Relaxed structures from a DFT study of B on Ge's site next to P on Si's site in SiGe (F-43m); an ordered alloy

They can include metastable forms, forms that only their symmetry keeps from distorting, and reference structures, such as a clean host or a free molecule. Many lattices were held, and may come from another functional. Learned potentials proposed many of the starting structures, and made any amorphous part.

A supercell with the defect (1 B, 107 Ge, 1 P and 107 Si atoms), relaxed in r2SCAN:
216
Lattice="-0.0001 0 -16.6403 16.6402 0 0.0001 0 -16.6402 0" pbc="T T T"
Ge 5.546 -16.638 -16.637
Ge 2.707 -13.92 -16.619
Ge 5.527 -11.114 -16.638
Ge 2.771 -8.323 -16.638
Ge -0.002 -5.546 -16.637
Ge 5.522 -5.522 -16.637
Ge 11.114 -5.527 -16.638
Ge 8.323 -2.771 -16.638
Ge 13.92 -2.708 -16.619
Si 1.222 -15.44 -15.443
Si 15.44 -1.222 -15.443
Si 6.932 -15.251 -15.252
Si 12.497 -15.254 -15.254
Si 4.125 -12.513 -15.258
Si 9.711 -12.483 -15.255
Si 15.254 -12.497 -15.254
Si 1.383 -9.712 -15.256
Si 6.924 -9.716 -15.257
Si 12.483 -9.711 -15.254
Si 4.154 -6.931 -15.255
Si 9.716 -6.924 -15.257
Si 15.251 -6.932 -15.252
Si 6.931 -4.154 -15.255
Si 12.513 -4.125 -15.258
Si 9.712 -1.383 -15.255
Si 1.361 -4.14 -15.25
Si 4.14 -1.361 -15.25
Ge 2.707 -16.617 -13.919
Ge 0.01 -13.942 -13.941
Ge 5.539 -13.868 -13.868
Ge 11.1 -13.871 -13.87
Ge 2.769 -11.102 -13.869
Ge 8.321 -11.097 -13.87
Ge 13.871 -11.1 -13.87
Ge 0 -8.322 -13.87
Ge 5.544 -8.322 -13.869
Ge 11.097 -8.321 -13.87
Ge 2.773 -5.535 -13.875
Ge 8.322 -5.544 -13.869
Ge 13.868 -5.539 -13.868
Ge 5.535 -2.773 -13.875
Ge 11.102 -2.769 -13.868
Ge 16.616 -2.707 -13.919
Ge 8.322 0 -13.869
Ge 13.942 -0.01 -13.941
Si 4.125 -15.256 -12.513
Si 9.711 -15.254 -12.484
Si 15.254 -15.254 -12.498
Si 1.378 -12.525 -12.526
Si 6.93 -12.483 -12.483
Si 12.481 -12.481 -12.482
Si 4.155 -9.71 -12.484
Si 9.707 -9.707 -12.482
Si 15.254 -9.711 -12.484
Si 1.383 -6.925 -12.489
Si 6.933 -6.933 -12.482
Si 12.483 -6.93 -12.483
Si 4.157 -4.157 -12.48
Si 9.71 -4.155 -12.484
Si 15.256 -4.125 -12.513
Si 1.386 -1.386 -12.494
Si 6.925 -1.383 -12.489
Si 12.526 -1.378 -12.526
Ge 5.526 -16.638 -11.113
Ge 2.769 -13.869 -11.101
Ge 8.32 -13.871 -11.095
Ge 13.871 -13.871 -11.099
Ge 0.003 -11.119 -11.118
Ge 5.545 -11.095 -11.094
Ge 11.095 -11.095 -11.094
Ge 2.77 -8.319 -11.098
Ge 8.321 -8.321 -11.094
Ge 13.871 -8.32 -11.095
Ge 5.546 -5.546 -11.095
Ge 11.095 -5.545 -11.094
Ge 16.638 -5.526 -11.113
Ge 2.769 -2.769 -11.097
Ge 8.319 -2.77 -11.098
Ge 13.869 -2.769 -11.101
Ge -0.001 0 -11.104
Ge 11.119 -0.003 -11.119
Si 1.383 -15.255 -9.713
Si 6.924 -15.257 -9.716
Si 12.483 -15.254 -9.712
Si 4.155 -12.483 -9.711
Si 9.706 -12.482 -9.707
Si 15.254 -12.483 -9.712
Si 1.382 -9.717 -9.717
Si 6.932 -9.707 -9.708
Si 12.482 -9.707 -9.707
Si 4.157 -6.933 -9.707
Si 9.707 -6.932 -9.708
Si 15.257 -6.924 -9.716
Si 1.385 -4.156 -9.711
Si 6.933 -4.157 -9.707
Si 12.483 -4.155 -9.71
Si 4.156 -1.385 -9.711
Si 9.717 -1.382 -9.717
Si 15.255 -1.383 -9.713
Ge 0 -13.87 -8.322
Ge 5.544 -13.87 -8.32
Ge 11.096 -13.87 -8.32
Ge 2.771 -11.098 -8.318
Ge 8.321 -11.095 -8.32
Ge 13.87 -11.096 -8.32
Ge 0 -8.318 -8.317
Ge 5.545 -8.321 -8.32
Ge 11.095 -8.321 -8.319
Ge 2.77 -5.544 -8.32
Ge 8.321 -5.545 -8.32
Ge 13.87 -5.544 -8.32
Ge -0.001 -2.77 -8.323
Ge 5.544 -2.77 -8.32
Ge 11.098 -2.771 -8.318
Ge 2.77 0.001 -8.323
Ge 8.318 0 -8.318
Ge 13.87 0 -8.322
Si 4.154 -15.255 -6.931
Si 9.715 -15.257 -6.925
Si 15.25 -15.25 -6.934
Si 1.383 -12.488 -6.926
Si 6.933 -12.482 -6.934
Si 12.482 -12.483 -6.931
Si 4.157 -9.707 -6.934
Si 9.707 -9.707 -6.933
Si 15.257 -9.715 -6.925
Si 1.385 -6.92 -6.921
Si 6.933 -6.934 -6.934
Si 12.482 -6.933 -6.934
Si 4.159 -4.159 -6.934
Si 9.707 -4.157 -6.934
Si 15.255 -4.154 -6.931
Si 1.383 -1.383 -6.935
Si 6.92 -1.385 -6.921
Si 12.488 -1.383 -6.926
Ge 5.521 -16.638 -5.521
Ge 11.114 -16.638 -5.526
Ge 16.637 -16.637 -5.546
Ge 2.773 -13.876 -5.534
Ge 8.321 -13.87 -5.543
Ge 13.869 -13.869 -5.538
Ge 5.546 -11.096 -5.545
Ge 11.095 -11.095 -5.544
Ge 16.638 -11.114 -5.526
Ge 2.77 -8.321 -5.544
Ge 8.321 -8.321 -5.544
Ge 13.87 -8.321 -5.543
Ge 5.547 -5.547 -5.546
Ge 11.096 -5.546 -5.545
Ge 16.638 -5.52 -5.52
Ge 2.77 -2.77 -5.548
Ge 8.321 -2.77 -5.544
Ge 13.876 -2.773 -5.534
Si 6.93 -15.255 -4.155
Si 4.157 -12.479 -4.158
Si 9.71 -12.483 -4.155
Si 1.385 -9.71 -4.157
Si 6.934 -9.707 -4.158
Si 12.484 -9.71 -4.155
Si 4.16 -6.933 -4.16
Si 9.707 -6.934 -4.158
Si 15.255 -6.93 -4.155
Si 6.933 -4.159 -4.16
Si 12.479 -4.157 -4.158
Si 9.71 -1.385 -4.157
Si 12.513 -15.258 -4.126
Si 1.36 -15.248 -4.142
Si 15.258 -12.513 -4.126
Si 1.399 -4.122 -4.122
Si 4.122 -1.399 -4.122
Si 15.248 -1.36 -4.142
Ge 5.535 -13.876 -2.772
Ge 11.102 -13.869 -2.768
Ge 2.77 -11.097 -2.769
Ge 8.319 -11.098 -2.77
Ge 13.87 -11.102 -2.768
Ge -0.001 -8.323 -2.77
Ge 5.545 -8.321 -2.769
Ge 11.098 -8.319 -2.77
Ge 2.77 -5.549 -2.77
Ge 8.321 -5.545 -2.769
Ge 13.876 -5.535 -2.772
Ge 5.549 -2.77 -2.77
Ge 11.097 -2.77 -2.769
Ge 8.323 0.001 -2.77
Ge 13.92 -16.619 -2.706
Ge 16.619 -13.92 -2.706
Ge -0.001 -2.715 -2.717
Ge 2.716 0.001 -2.717
Si 9.712 -15.255 -1.383
Si 4.141 -15.25 -1.362
Si 1.387 -12.492 -1.388
Si 6.925 -12.488 -1.384
Si 12.526 -12.526 -1.378
Si 4.157 -9.71 -1.386
Si 9.717 -9.717 -1.383
Si 15.255 -9.712 -1.383
Si 1.383 -6.934 -1.383
Si 6.921 -6.921 -1.386
Si 12.488 -6.925 -1.384
Si 9.71 -4.157 -1.386
Si 4.123 -4.123 -1.399
Si 15.25 -4.141 -1.362
Si 6.934 -1.383 -1.383
Si 12.492 -1.387 -1.388
Si 15.443 -15.442 -1.221
P 1.231 -1.231 -1.232
Ge 8.322 -13.87 0.001
Ge 13.942 -13.942 -0.008
Ge 0 -11.105 0.001
Ge 11.119 -11.119 -0.001
Ge 8.319 -8.319 0.002
Ge 13.871 -8.322 0.001
Ge 2.718 -2.718 0
B 0.037 -0.037 -0.033
Ge 11.105 0 0.001
